Relaxed structures from a DFT study of an O vacancy near the interface of amorphous HfO2 on amorphous InGa3Zn2O8

They can include metastable forms and reference structures, such as a clean host or a free molecule. Learned potentials proposed many of the starting structures, and made any amorphous part.

A reaction's end (Ga30H2Hf40In10O159Zn20), relaxed in r2SCAN:
261
Lattice="11 0 0 0 11 0 0 0 25.96" pbc="T T T"
O 6.304 8.414 0.011
Ga 0.869 4.872 0.201
O 0.637 1.339 0.379
Ga 1.82 9.365 0.555
O 4.528 5.757 0.728
O 4.282 10.987 0.659
O 0.54 8.063 0.821
O 3.456 8.464 0.908
Zn 4.773 1.886 0.99
O 10.275 5.854 0.956
In 9.741 2.442 1.096
O 7.707 9.971 1.333
Zn 7.29 0.859 1.728
O 1.835 5.512 1.691
O 7.176 5.868 1.723
Zn 7.08 7.978 1.796
In 9.791 9.813 1.841
O 1.04 10.368 1.94
Ga 1.404 1.29 2.139
O 6.233 2.602 2.145
Zn 5.733 4.558 2.101
Ga 4.499 9.768 2.095
O 3.159 2.018 2.175
Ga 0.509 6.779 2.278
O 9.031 7.781 2.343
O 0.592 3.029 2.39
O 9.35 0.863 2.475
O 8.891 3.723 2.546
Ga 8.896 5.608 2.531
In 3.476 6.754 2.464
Zn 2.627 3.83 2.697
O 5.23 8.069 2.861
O 5.769 0.043 2.977
O 1.717 7.859 3.152
O 4.247 4.869 3.363
O 3.344 10.164 3.481
Zn 7.578 2.844 3.638
O 10.592 5.795 3.566
Zn 4.065 1.006 3.705
Ga 1.509 9.659 3.739
Ga 0.163 4.064 3.895
O 10.307 9.627 3.991
O 1.177 0.745 4.071
O 8.174 6.024 4.296
In 10.087 0.775 4.516
In 9.062 7.925 4.503
Ga 6.743 10.619 4.459
O 1.898 4.255 4.563
Ga 5.455 7.845 4.714
O 7.102 8.856 4.683
O 3.475 6.856 4.846
O 8.016 0.941 4.93
O 10.21 2.946 5.009
O 6.607 3.523 5.1
O 3.685 1.991 5.248
Ga 3.481 5.008 5.159
Ga 7.22 5.153 5.56
O 1.617 9.282 5.592
O 5.895 6.397 5.718
O 5.852 0.205 5.959
In 1.921 1.243 6.016
Ga 2.747 7.972 6.099
Zn 5.074 2.871 6.184
O 4.564 8.635 6.327
O 9.715 7.868 6.471
O 10.83 0.301 6.556
Zn 0.011 9.275 6.68
Ga 7.444 1.052 6.762
Ga 10.407 3.364 6.784
O 4.095 4.507 6.838
Ga 4.742 10.318 7.1
O 10.513 5.118 7.231
O 1.049 2.667 7.274
O 7.928 5.122 7.285
Zn 5.631 7.167 7.426
O 3.047 10.996 7.363
O 6.303 2.26 7.582
O 9.073 2.268 7.56
Ga 9.104 6.562 7.627
O 2.032 7.339 7.665
O 8.315 10.694 7.75
Ga 9.918 0.577 8.194
Zn 0.914 5.805 8.233
O 7.389 7.563 8.234
O 0.405 9.737 8.633
O 5.798 10.293 8.584
In 7.68 3.537 8.695
Ga 4.198 4.617 8.783
Ga 7.46 9.343 8.838
O 4.541 6.597 8.915
Ga 2.193 10.309 8.855
Zn 1.713 2.641 8.997
O 3.738 2.832 9.113
Zn 5.448 1.453 9.159
O 10.211 6.81 9.207
Ga 2.815 7.331 9.415
O 3.444 9.105 9.469
O 6.006 4.549 9.603
O 2.345 5.411 9.562
O 1.891 0.751 9.898
O 9.921 0.951 10.008
Ga 10.732 8.621 9.998
O 7.151 1.947 10.099
O 8.953 9.214 10.067
In 6.323 6.567 10.21
O 8.845 4.098 10.463
O 6.432 8.776 10.504
O 4.678 0.59 10.643
O 1.345 7.78 10.61
Ga 4.818 9.772 10.618
Ga 9.569 5.804 10.691
O 1.159 3.106 10.766
Ga 8.345 0.894 11.019
Zn 0.504 0.365 11.12
In 3.259 2.006 11.143
O 8.155 6.783 11.199
Ga 1.856 4.795 11.382
Zn 7.199 3.393 11.561
O 3.546 4.023 11.663
O 10.996 5.246 11.683
Ga 7.986 8.699 11.674
O 0.053 9.549 11.842
O 5.16 6.544 11.939
In 10.279 3.113 12.069
O 8.046 10.556 12.238
O 4.371 9.256 12.323
O 8.337 2.059 12.514
Ga 1.1 8.021 12.509
Ga 4.734 4.948 12.62
O 10.919 1.202 12.765
O 2.123 6.263 12.826
O 2.807 1.049 12.891
H 5.63 0.737 13.034
O 6.165 3.858 13.052
Zn 5.636 8.036 13.153
Zn 9.989 10.453 13.243
O 10.518 7.305 13.305
O 1.218 3.614 13.399
O 7.546 8.198 13.386
Zn 4.253 10.802 13.431
O 9.652 4.249 13.805
Hf 0.284 5.481 13.875
Hf 7.255 0.848 14.143
Hf 1.45 1.773 14.135
O 1.926 8.445 14.165
O 4.357 5.172 14.469
Zn 8.9 7.367 14.502
Hf 3.195 6.903 14.723
O 8.816 10.727 14.763
H 5.676 2.058 14.978
O 4.96 7.889 14.98
Hf 5.868 4.003 15.125
O 3.345 10.434 15.149
O 0.487 10.939 15.081
O 8.234 2.216 15.377
O 1.702 5.641 15.405
O 6.052 10.692 15.378
O 0.062 2.393 15.647
O 7.397 5.118 15.596
O 10.134 5.965 15.629
O 2.799 2.102 15.678
Hf 9.243 4.046 15.825
Hf 1.634 9.543 15.928
Hf 9.816 0.891 16.094
O 8.021 7.942 16.146
Hf 6.212 8.866 16.355
Hf 4.193 0.559 16.57
O 2.726 7.707 16.625
O 0.044 8.214 16.715
O 5.46 4.027 17.077
O 10.987 4.194 17.127
Hf 0.719 6.305 17.075
Hf 1.744 3.04 17.183
O 10.055 10.459 17.52
O 2.42 10.644 17.526
O 5.536 7.251 17.595
O 5.84 1.219 17.67
O 8.479 4.332 17.718
Hf 9.15 8.557 17.749
O 4.835 9.773 17.705
Hf 6.899 5.656 17.826
O 9.438 1.905 17.89
O 7.437 9.706 17.946
O 2.214 4.865 18.041
O 3.436 2.071 18.089
Hf 3.741 8.046 18.412
O 0.914 1.885 18.595
O 8.267 6.898 18.69
Hf 5.276 2.902 18.808
Hf 10.059 3.702 18.924
O 10.783 5.836 18.917
O 1.691 7.582 18.974
Hf 10.089 0.517 19.235
Hf 6.466 0.038 19.262
Hf 2.659 0.598 19.407
O 6.111 4.816 19.457
O 10.151 8.47 19.558
O 3.864 6.475 19.686
O 6.93 2.124 19.808
Hf 1.795 5.668 19.917
O 3.262 9.481 19.989
O 4.622 0.949 20.053
O 0.815 10.769 20.053
O 8.395 10.869 20.137
O 8.848 4.58 20.271
O 0.719 3.981 20.361
Hf 9.481 6.549 20.444
O 9.838 2.147 20.506
O 4.235 3.475 20.483
Hf 0.97 8.791 20.52
O 6.161 9.797 20.936
O 2.324 1.694 21.169
Hf 4.763 5.354 21.21
Hf 7.631 3.295 21.298
O 0.427 6.835 21.281
O 8.078 7.737 21.324
Hf 0.523 2.405 21.586
O 2.674 5.625 21.751
Hf 4.377 9.084 21.84
Hf 8.135 9.675 21.817
O 10.309 9.548 21.93
Hf 4.22 2.05 22.03
O 6.657 4.932 22.017
O 5.322 7.232 22.012
O 2.321 8.468 22.122
O 6.236 2.165 22.514
O 9.161 5.759 22.471
O 4.196 10.986 22.517
O 4.252 4.009 22.933
Hf 7.265 6.715 22.948
O 8.706 2.875 22.966
Hf 1.648 6.792 23.081
O 0.434 0.989 23.244
O 0.476 3.557 23.177
O 7.255 8.735 23.511
O 8.692 10.803 23.501
Hf 10.685 10.195 23.758
Hf 9.631 4.451 23.924
O 3.175 1.736 24.042
O 0.326 8.232 23.95
O 4.307 8.944 23.994
Hf 7.109 2.222 24.419
O 3.115 6.391 24.41
O 0.333 5.828 24.532
O 5.811 5.998 24.466
Hf 3.923 10.875 24.558
O 6.068 0.33 24.681
Hf 1.276 2.217 24.686
O 8.508 6.535 24.738
Hf 4.151 4.51 24.821
O 1.92 10.292 24.945
O 8.027 3.933 25.116
Hf 7.511 9.997 25.165
O 5.426 3.018 25.417
Hf 10.203 7.388 25.398
Hf 4.65 7.486 25.353
O 10.675 3.52 25.546
O 2.339 3.849 25.494
O 9.615 9.437 25.515
Zn 7.187 5.502 25.825
O 8.21 1.269 25.883

A reaction's end (Ga30H2Hf40In10O159Zn20), relaxed in r2SCAN:
261
Lattice="11 0 0 0 11 0 0 0 25.96" pbc="T T T"
O 6.36 8.352 0.003
Ga 0.928 4.829 0.194
O 0.691 1.317 0.355
Ga 1.859 9.34 0.547
O 4.562 5.732 0.739
O 4.312 10.98 0.657
O 0.614 8.008 0.798
O 10.319 5.813 0.943
O 3.502 8.449 0.905
Zn 4.8 1.878 0.99
In 9.774 2.44 1.086
O 7.725 9.95 1.33
Zn 7.317 0.845 1.724
O 1.876 5.488 1.687
O 7.219 5.857 1.712
Zn 7.116 7.959 1.801
In 9.816 9.811 1.83
O 1.065 10.346 1.925
Ga 1.434 1.281 2.119
O 6.252 2.616 2.135
Zn 5.74 4.571 2.082
Ga 4.533 9.77 2.095
O 3.188 2.018 2.179
Ga 0.543 6.756 2.268
O 9.081 7.772 2.33
O 0.616 3.021 2.368
O 9.372 0.859 2.463
Ga 8.928 5.598 2.534
In 3.501 6.766 2.458
O 8.924 3.712 2.556
Zn 2.675 3.829 2.71
O 5.26 8.077 2.865
O 5.791 0.056 2.982
O 1.734 7.849 3.155
O 4.27 4.91 3.384
O 3.365 10.157 3.474
Zn 7.577 2.854 3.632
O 10.618 5.783 3.557
Zn 4.069 0.999 3.716
Ga 1.524 9.658 3.732
Ga 0.191 4.054 3.877
O 10.325 9.642 3.979
O 1.191 0.752 4.053
O 8.195 6.053 4.285
In 10.094 0.796 4.499
In 9.08 7.952 4.489
Ga 6.758 10.652 4.477
O 1.922 4.266 4.559
Ga 5.457 7.895 4.726
O 7.12 8.888 4.691
O 8.016 0.996 4.919
O 3.482 6.919 4.883
O 10.266 2.96 5.027
O 6.609 3.565 5.089
Ga 3.477 5.071 5.162
O 3.685 1.981 5.261
Ga 7.219 5.198 5.539
O 1.636 9.332 5.593
O 5.896 6.44 5.719
O 5.862 0.243 5.974
In 1.902 1.263 6.014
Ga 2.773 8.041 6.14
Zn 5.054 2.926 6.159
O 4.585 8.708 6.358
O 10.813 0.322 6.531
O 9.751 7.904 6.451
Zn 0.034 9.312 6.689
Ga 7.428 1.146 6.758
Ga 10.434 3.414 6.8
O 4.067 4.549 6.84
Ga 4.739 10.402 7.136
O 1.032 2.644 7.327
O 7.924 5.21 7.267
O 10.518 5.16 7.288
O 3.026 0.043 7.402
Zn 5.66 7.219 7.429
O 9.053 2.331 7.53
O 6.272 2.345 7.57
Ga 9.085 6.65 7.625
O 2.018 7.465 7.715
O 8.282 10.768 7.742
Ga 9.9 0.639 8.153
O 7.399 7.676 8.204
Zn 0.902 5.916 8.265
In 7.663 3.632 8.661
O 0.379 9.829 8.658
O 5.759 10.447 8.651
Ga 4.177 4.698 8.773
Ga 7.412 9.438 8.834
O 4.517 6.683 8.887
Ga 2.178 10.368 8.904
Zn 1.756 2.662 9.038
Zn 5.368 1.641 9.211
O 3.728 2.926 9.184
O 10.174 6.923 9.21
Ga 2.824 7.431 9.463
O 5.981 4.651 9.575
O 2.345 5.51 9.586
O 3.443 9.21 9.577
O 1.913 0.794 9.987
O 9.887 1.02 9.967
Ga 10.684 8.701 10.01
O 7.122 2.093 10.062
O 8.902 9.339 10.093
In 6.238 6.639 10.257
O 8.841 4.183 10.419
O 6.353 8.818 10.477
O 1.318 7.888 10.626
Ga 9.515 5.893 10.68
Ga 4.838 9.957 10.668
O 4.728 0.78 10.793
O 1.118 3.184 10.77
Ga 8.294 0.973 10.926
Zn 0.44 0.413 11.107
O 8.1 6.878 11.192
In 3.196 2.038 11.341
Ga 1.818 4.875 11.363
Zn 7.163 3.507 11.547
O 10.976 5.396 11.646
Ga 7.901 8.81 11.643
O 3.473 4.068 11.773
O 4.939 6.719 11.901
O 10.968 9.588 11.881
In 10.216 3.187 12.003
O 7.622 10.699 12.077
O 8.282 2.105 12.444
O 4.485 9.523 12.418
Ga 1.062 8.061 12.53
Ga 4.675 5.093 12.646
O 10.786 1.237 12.694
O 2.061 6.331 12.834
O 2.542 1.023 13.029
O 6.265 4.277 12.966
Zn 5.591 8.124 13.149
O 1.014 3.657 13.373
O 10.505 7.41 13.44
O 7.506 8.33 13.366
Zn 10.163 10.486 13.418
H 5.576 1.998 13.623
O 9.446 4.429 13.62
Zn 3.288 10.301 13.606
Hf 7.164 0.836 13.839
Hf 0.19 5.514 13.849
O 2.018 8.63 14.082
Hf 1.167 1.876 14.233
Zn 8.819 7.392 14.433
O 4.319 5.176 14.491
Hf 3.161 6.889 14.712
O 8.687 10.777 14.684
Hf 5.846 3.732 15.003
O 4.909 7.966 14.96
O 7.559 2.414 15.127
O 0.368 10.935 15.138
O 10.306 2.324 15.246
O 5.977 10.721 15.222
O 1.644 5.681 15.319
O 3.082 10.583 15.508
H 4.767 2.222 15.559
Hf 9.026 3.984 15.604
O 7.244 5.1 15.568
O 10.103 5.762 15.656
O 2.261 2.438 15.76
Hf 9.671 0.709 16.145
O 8.009 7.866 16.115
Hf 1.441 9.484 16.229
Hf 6.217 8.812 16.321
Hf 4.542 0.557 16.462
O 2.663 7.707 16.59
O 10.957 8.007 16.708
Hf 0.674 6.108 17.033
O 0.119 3.908 17.119
O 5.502 3.999 17.069
Hf 1.935 3.054 17.541
O 5.539 7.274 17.541
O 10.327 10.306 17.497
O 8.49 4.239 17.602
O 6.092 1.193 17.691
Hf 6.851 5.59 17.676
O 4.902 9.805 17.661
Hf 9.156 8.436 17.763
O 9.406 1.709 17.906
O 7.558 9.738 17.852
O 2.248 10.05 17.93
O 3.586 1.806 18.005
O 2.301 5.006 18.003
Hf 3.683 8.113 18.395
O 1.023 1.581 18.606
O 8.276 6.813 18.649
Hf 5.412 2.855 18.786
Hf 10.005 3.573 18.815
O 10.782 5.736 18.881
O 1.698 7.581 19.062
Hf 6.613 0.025 19.302
Hf 10.253 0.377 19.252
Hf 2.788 0.397 19.436
O 6.143 4.795 19.402
O 10.145 8.425 19.574
O 3.892 6.496 19.662
O 7.048 2.111 19.842
Hf 1.823 5.671 19.915
O 4.771 0.905 20.053
O 0.891 3.825 20.126
O 3.483 9.433 20.067
O 8.888 4.487 20.211
O 8.51 10.799 20.158
O 0.899 10.709 20.272
O 4.271 3.423 20.403
Hf 9.479 6.446 20.406
O 9.952 2.063 20.454
Hf 0.939 8.718 20.596
O 6.267 9.746 20.953
O 2.449 1.598 21.134
Hf 4.81 5.317 21.113
Hf 7.709 3.26 21.347
O 0.42 6.727 21.294
O 8.125 7.656 21.329
Hf 0.645 2.339 21.495
O 2.716 5.563 21.724
Hf 8.2 9.599 21.838
Hf 4.483 9.021 21.862
Hf 4.307 1.996 21.992
O 6.678 4.878 21.978
O 5.376 7.157 22.012
O 10.339 9.432 21.979
O 2.371 8.388 22.113
O 9.155 5.623 22.424
O 6.306 2.119 22.523
O 4.292 10.941 22.522
O 4.302 3.951 22.881
Hf 7.294 6.642 22.937
O 8.769 2.789 22.995
O 0.527 3.504 23.088
Hf 1.706 6.725 23.078
O 0.491 0.937 23.204
O 7.284 8.674 23.508
O 8.748 10.741 23.518
Hf 10.751 10.153 23.777
Hf 9.693 4.393 23.907
O 3.225 1.696 24.018
O 0.404 8.185 23.967
O 4.341 8.9 24.018
Hf 7.161 2.175 24.432
O 3.175 6.337 24.395
O 0.377 5.773 24.512
O 5.859 5.936 24.47
Hf 1.322 2.174 24.643
Hf 3.971 10.84 24.551
O 6.122 0.281 24.695
O 8.573 6.489 24.698
Hf 4.204 4.457 24.762
O 1.954 10.268 24.934
O 8.085 3.895 25.113
Hf 7.554 9.941 25.16
O 5.471 2.979 25.401
Hf 10.259 7.341 25.392
Hf 4.697 7.433 25.365
O 10.737 3.477 25.518
O 2.387 3.815 25.457
O 9.669 9.392 25.53
Zn 7.258 5.471 25.818
O 8.261 1.244 25.897

A reaction's end (Ga30H2Hf40In10O159Zn20), relaxed in r2SCAN:
261
Lattice="11 0 0 0 11 0 0 0 25.96" pbc="T T T"
Ga 0.858 4.857 0.209
O 0.626 1.334 0.342
Ga 1.821 9.361 0.537
O 4.271 10.997 0.624
O 4.499 5.768 0.668
O 0.614 7.99 0.75
O 10.271 5.833 0.933
O 3.465 8.478 0.882
Zn 4.772 1.891 1.004
In 9.725 2.448 1.09
O 7.691 9.974 1.324
Zn 7.288 0.863 1.748
O 1.838 5.503 1.681
O 7.161 5.875 1.721
Zn 7.079 7.985 1.808
In 9.778 9.831 1.849
O 1.014 10.356 1.9
Ga 1.389 1.291 2.118
O 3.145 2.023 2.149
O 6.244 2.591 2.132
Ga 4.497 9.778 2.079
Zn 5.796 4.532 2.208
O 0.576 3.039 2.35
Ga 0.513 6.778 2.266
O 9.056 7.785 2.298
O 9.331 0.875 2.464
O 8.868 3.73 2.523
Ga 8.892 5.609 2.529
In 3.474 6.762 2.458
Zn 2.64 3.83 2.69
O 5.229 8.075 2.835
O 5.75 0.044 2.969
O 1.709 7.869 3.132
O 4.251 4.889 3.345
O 3.321 10.17 3.441
O 10.591 5.794 3.545
Zn 4.04 1.002 3.695
Zn 7.627 2.791 3.667
Ga 1.49 9.669 3.725
Ga 0.171 4.064 3.878
O 1.173 0.756 4.035
O 10.32 9.635 3.978
O 8.171 6.051 4.274
In 10.091 0.781 4.52
O 1.906 4.258 4.54
In 9.076 7.939 4.497
Ga 6.737 10.637 4.456
O 7.113 8.871 4.645
Ga 5.464 7.866 4.697
O 3.467 6.874 4.836
O 8.006 0.983 4.909
O 10.198 2.962 4.99
O 6.581 3.563 5.039
O 3.691 1.986 5.239
Ga 3.481 5.026 5.152
Ga 7.217 5.173 5.54
O 1.624 9.317 5.586
O 5.892 6.418 5.707
O 5.88 0.206 5.985
In 1.921 1.248 6.013
Zn 5.084 2.885 6.146
Ga 2.761 8.008 6.087
O 4.577 8.659 6.324
O 9.715 7.903 6.478
O 10.838 0.323 6.565
Zn 0.018 9.305 6.684
Ga 7.458 1.082 6.76
Ga 10.415 3.388 6.765
O 4.099 4.513 6.832
Ga 4.752 10.335 7.115
O 10.505 5.157 7.183
O 1.064 2.715 7.262
O 7.905 5.151 7.277
O 3.061 0.022 7.398
Zn 5.649 7.198 7.414
O 6.306 2.298 7.574
O 9.084 2.294 7.565
Ga 9.11 6.573 7.61
O 2.055 7.396 7.678
O 8.313 10.731 7.784
Zn 0.949 5.838 8.123
Ga 9.924 0.615 8.207
O 7.396 7.582 8.268
O 5.777 10.291 8.637
In 7.695 3.566 8.681
O 0.409 9.753 8.665
Ga 4.218 4.628 8.753
Ga 7.479 9.368 8.85
O 4.564 6.604 8.916
Ga 2.198 10.323 8.87
Zn 1.685 2.619 8.998
Zn 5.436 1.503 9.139
O 3.724 2.854 9.139
O 10.229 6.807 9.213
Ga 2.845 7.356 9.417
O 2.348 5.427 9.515
O 3.435 9.136 9.57
O 6.022 4.541 9.687
O 1.88 0.753 9.949
Ga 10.742 8.583 9.979
O 9.905 1.007 10.053
O 7.15 1.97 10.107
O 8.977 9.25 10.102
In 6.356 6.594 10.199
O 8.884 4.09 10.507
O 6.467 8.794 10.547
O 1.36 7.757 10.646
Ga 4.876 9.834 10.595
O 4.742 0.657 10.688
Ga 9.598 5.804 10.689
O 1.136 3.111 10.803
Ga 8.313 0.893 11.025
Zn 0.435 0.298 11.096
In 3.25 2.021 11.131
O 8.193 6.786 11.236
Ga 1.843 4.834 11.253
Zn 7.131 3.458 11.503
O 3.468 4.04 11.727
O 0.04 5.259 11.739
Ga 8.024 8.707 11.683
O 5.139 6.613 11.928
O 0.037 9.527 11.89
In 10.243 3.094 12.004
O 8.036 10.59 12.307
O 4.567 9.391 12.373
H 5.726 0.829 12.454
Ga 1.119 8.026 12.527
O 8.246 2.077 12.553
Ga 4.705 5.008 12.572
O 10.857 1.188 12.79
O 2.82 0.987 12.854
O 2.134 6.299 12.901
O 6.151 3.958 13.038
H 5.514 1.217 13.073
Zn 5.719 8.051 13.148
Zn 9.97 10.32 13.349
O 7.627 8.21 13.416
O 10.657 7.318 13.477
Zn 3.451 10.258 13.541
O 1.258 3.455 13.685
O 9.69 4.185 13.816
Hf 0.335 5.387 13.897
Hf 7.387 0.934 14.13
Hf 1.376 1.527 14.063
O 2.143 8.669 14.083
O 4.247 5.159 14.443
Zn 8.988 7.431 14.524
Hf 3.155 6.894 14.703
O 4.929 7.86 14.941
O 0.288 10.694 14.94
O 8.761 10.736 14.889
O 5.649 1.993 15.012
Hf 5.736 4.007 15.1
O 6.07 10.504 15.175
O 2.957 0.075 15.303
O 8.492 2.216 15.376
O 1.682 5.656 15.433
O 7.281 5.148 15.592
O 10.102 5.967 15.627
Hf 9.068 4.196 15.793
O 0.724 1.902 15.987
Hf 1.485 9.5 16.072
Hf 9.908 0.865 16.151
O 8.011 7.88 16.172
Hf 4.718 0.572 16.286
Hf 6.19 8.754 16.315
O 2.633 7.734 16.577
O 10.955 8.19 16.718
O 10.894 4.054 17.021
O 5.373 4.057 17.088
Hf 0.647 6.279 17.075
Hf 1.711 3.015 17.364
O 4.712 9.798 17.422
O 5.454 7.256 17.592
O 10.003 10.435 17.56
O 6.017 1.225 17.686
O 3.462 1.917 17.656
O 8.371 4.295 17.717
Hf 9.057 8.546 17.798
O 2.078 10.244 17.783
O 9.534 1.867 17.93
Hf 6.8 5.657 17.851
O 2.114 4.891 18.043
O 7.338 9.668 17.974
Hf 3.628 8.11 18.392
O 8.181 6.884 18.714
O 1.024 1.882 18.776
Hf 5.27 2.882 18.797
Hf 9.97 3.699 18.918
O 10.686 5.807 18.857
O 1.62 7.588 18.979
Hf 6.519 0.068 19.334
Hf 2.681 0.497 19.316
Hf 10.108 0.482 19.31
O 6.046 4.801 19.459
O 10.088 8.463 19.57
O 3.792 6.493 19.651
O 6.929 2.152 19.828
O 4.62 0.971 19.891
Hf 1.742 5.698 19.936
O 3.372 9.488 19.973
O 8.775 4.571 20.246
O 0.82 10.778 20.158
O 8.41 10.865 20.169
O 0.667 3.998 20.322
O 4.162 3.46 20.414
O 9.837 2.142 20.508
Hf 9.424 6.519 20.458
Hf 0.887 8.787 20.552
O 6.174 9.83 20.969
O 2.364 1.639 21.121
Hf 4.71 5.357 21.191
O 0.374 6.811 21.267
O 8.053 7.72 21.33
Hf 7.6 3.3 21.354
Hf 0.568 2.379 21.535
O 2.635 5.613 21.738
Hf 4.374 9.077 21.852
O 10.298 9.515 21.937
Hf 8.133 9.649 21.865
Hf 4.177 2.067 22.042
O 6.604 4.928 22.003
O 5.297 7.219 21.979
O 2.3 8.451 22.071
O 9.111 5.708 22.439
O 4.199 -0.001 22.481
O 6.204 2.162 22.498
O 4.222 4.017 22.902
O 8.671 2.857 22.991
Hf 7.241 6.69 22.962
O 0.456 3.534 23.124
Hf 1.629 6.781 23.097
O 0.432 0.976 23.201
O 7.254 8.714 23.517
O 8.708 10.782 23.508
Hf 10.707 10.186 23.779
Hf 9.612 4.444 23.938
O 0.314 8.215 23.933
O 3.156 1.739 23.995
O 4.289 8.949 23.976
Hf 7.083 2.208 24.43
O 5.811 5.995 24.443
O 3.115 6.406 24.368
O 0.313 5.809 24.505
Hf 3.913 10.879 24.54
O 6.056 0.309 24.642
Hf 1.252 2.219 24.656
O 8.514 6.483 24.712
Hf 4.14 4.518 24.826
O 1.896 10.283 24.907
O 8.014 3.914 25.134
Hf 7.51 10.006 25.182
O 5.398 3.007 25.385
Hf 10.194 7.378 25.407
Hf 4.65 7.489 25.361
O 10.667 3.506 25.518
O 2.321 3.853 25.454
O 9.626 9.422 25.514
Zn 7.165 5.486 25.834
O 8.19 1.238 25.856
O 6.311 8.405 25.95
